Relaxed structures: Pbca HfO2(010) on F-43m BN(100)

1 cell of HfO2(010) on 4 of BN(100), with [001] along [01-1]; the film is strained by +1.4% and −2.1% in the plane and +0.5% along its normal. The learned potential PET-MAD placed the film on the substrate, for up to three pairs of terminations. DFT then relaxed up to 6 Å on each side of the interface, with the rest of the substrate held and the rest of the film rigid, and the same atoms of each slab alone.

The strained slab of Pbca HfO2(010) alone (16 Hf and 32 O atoms), relaxed in r2SCAN+rVV10:
48
Lattice="0 5.1061 0 -5.1061 0 0 0 0 33.6" pbc="T T F"
O -0.46 0.776 7.168
O -3.013 1.757 7.168
Hf -3.92 0.318 8.162
Hf -1.367 2.215 8.161
O -0.038 3.723 8.995
O -2.591 3.917 8.995
O -5.073 1.279 9.595
O -2.52 1.254 9.595
Hf -3.824 2.763 10.437
Hf -1.271 4.876 10.437
O -1.938 3.184 11.391
O -4.491 4.455 11.391
O -1.908 0.618 12.201
O -4.461 1.915 12.201
Hf -3.807 0.165 13.141
Hf -1.254 2.368 13.141
O -2.568 3.763 14.066
O -0.015 3.876 14.066
O -5.1 1.209 14.529
O -2.547 1.323 14.529
Hf -3.862 2.718 15.454
Hf -1.309 4.921 15.453
O -0.656 3.173 16.394
O -3.209 4.466 16.394
O -0.656 0.62 17.208
O -3.209 1.913 17.208
Hf -3.862 0.165 18.148
Hf -1.309 2.368 18.149
O -5.1 3.763 19.073
O -2.547 3.877 19.073
O -2.568 1.21 19.536
O -0.015 1.323 19.536
Hf -3.806 2.718 20.46
Hf -1.253 4.921 20.46
O -1.916 3.173 21.408
O -4.47 4.467 21.409
O -1.943 0.633 22.216
O -4.497 1.902 22.214
Hf -3.825 0.214 23.168
Hf -1.273 2.319 23.167
O -5.076 3.83 24.015
O -2.523 3.809 24.014
O -0.04 1.172 24.623
O -2.592 1.361 24.623
Hf -3.927 2.871 25.439
Hf -1.374 4.768 25.44
O -0.437 3.358 26.465
O -2.993 4.284 26.462

The interface (32 B, 16 Hf, 32 N and 32 O atoms), relaxed in r2SCAN+rVV10:
112
Lattice="0 5.1061 0 -5.1061 0 0 0 0 48" pbc="T T F"
B -0.003 0.002 7.093
B -2.556 2.555 7.093
N -2.554 1.286 7.474
N -0.001 1.27 7.477
N -2.554 3.823 7.477
N -0.001 3.839 7.474
B -3.83 1.277 8.381
B -1.276 1.277 8.382
B -3.829 3.831 8.382
B -1.277 3.83 8.381
N -3.817 0 9.289
N -1.289 0 9.289
N -3.842 2.553 9.289
N -1.264 2.553 9.289
B -2.552 0.001 10.196
B 0 0 10.195
B -5.105 2.554 10.196
B -2.553 2.553 10.195
N -2.553 1.276 11.085
N 0 1.276 11.085
N -2.553 3.83 11.085
N 0 3.83 11.085
B -3.83 1.276 11.988
B -1.276 1.276 11.988
B -3.83 3.83 11.988
B -1.276 3.83 11.988
N -3.83 0 12.891
N -1.276 0 12.891
N -3.83 2.553 12.891
N -1.276 2.553 12.891
B -2.553 0 13.793
B 0 0 13.793
B -2.553 2.553 13.793
B 0 2.553 13.793
N -2.553 1.276 14.696
N 0 1.276 14.696
N -2.553 3.83 14.696
N 0 3.83 14.696
B -3.83 1.276 15.599
B -1.276 1.276 15.599
B -3.83 3.83 15.599
B -1.276 3.83 15.599
N -3.83 0 16.501
N -1.276 0 16.501
N -3.83 2.553 16.501
N -1.276 2.553 16.501
B -2.553 0.001 17.403
B -2.553 2.563 17.402
B 0 2.562 17.402
B 0 5.102 17.404
N -5.104 1.276 18.309
N -2.554 1.287 18.311
N -5.104 3.833 18.3
N -2.552 3.833 18.295
B -3.832 1.274 19.216
B -1.277 1.276 19.212
B -3.828 3.841 19.207
B -1.278 3.82 19.206
N -3.841 2.595 20.123
N -1.282 2.568 20.113
N -3.835 5.089 20.117
N -1.286 5.063 20.124
B -2.57 0.103 20.702
B -0.018 2.448 20.702
O -2.475 0.531 21.989
O -5.028 2.021 21.989
Hf -0.348 0.099 22.418
Hf -2.901 2.454 22.416
O -1.53 3.687 23.371
O -4.083 3.971 23.371
O -1.318 1.183 23.946
O -3.872 1.368 23.945
Hf -0.169 2.691 24.819
Hf -2.722 4.967 24.819
O -3.409 3.224 25.762
O -0.856 4.434 25.762
O -3.419 0.646 26.56
O -0.866 1.905 26.56
Hf -0.208 0.174 27.506
Hf -2.761 2.377 27.506
O -4.076 3.772 28.431
O -1.523 3.886 28.431
O -1.502 1.219 28.894
O -4.054 1.333 28.894
Hf -0.263 2.727 29.818
Hf -2.816 4.93 29.818
O -2.163 3.182 30.759
O -4.716 4.475 30.759
O -2.164 0.629 31.573
O -4.717 1.922 31.573
Hf -0.263 0.174 32.513
Hf -2.816 2.377 32.513
O -1.502 3.772 33.438
O -4.054 3.886 33.438
O -4.076 1.219 33.901
O -1.522 1.333 33.9
Hf -0.208 2.727 34.825
Hf -2.761 4.931 34.825
O -3.424 3.182 35.773
O -0.871 4.476 35.774
O -3.451 0.642 36.58
O -0.898 1.911 36.579
Hf -0.227 0.223 37.532
Hf -2.78 2.328 37.532
O -4.031 3.818 38.378
O -1.477 3.839 38.379
O -1.548 1.181 38.988
O -4.1 1.37 38.988
Hf -0.328 2.881 39.804
Hf -2.882 4.777 39.805
O -1.944 3.367 40.829
O -4.501 4.293 40.827
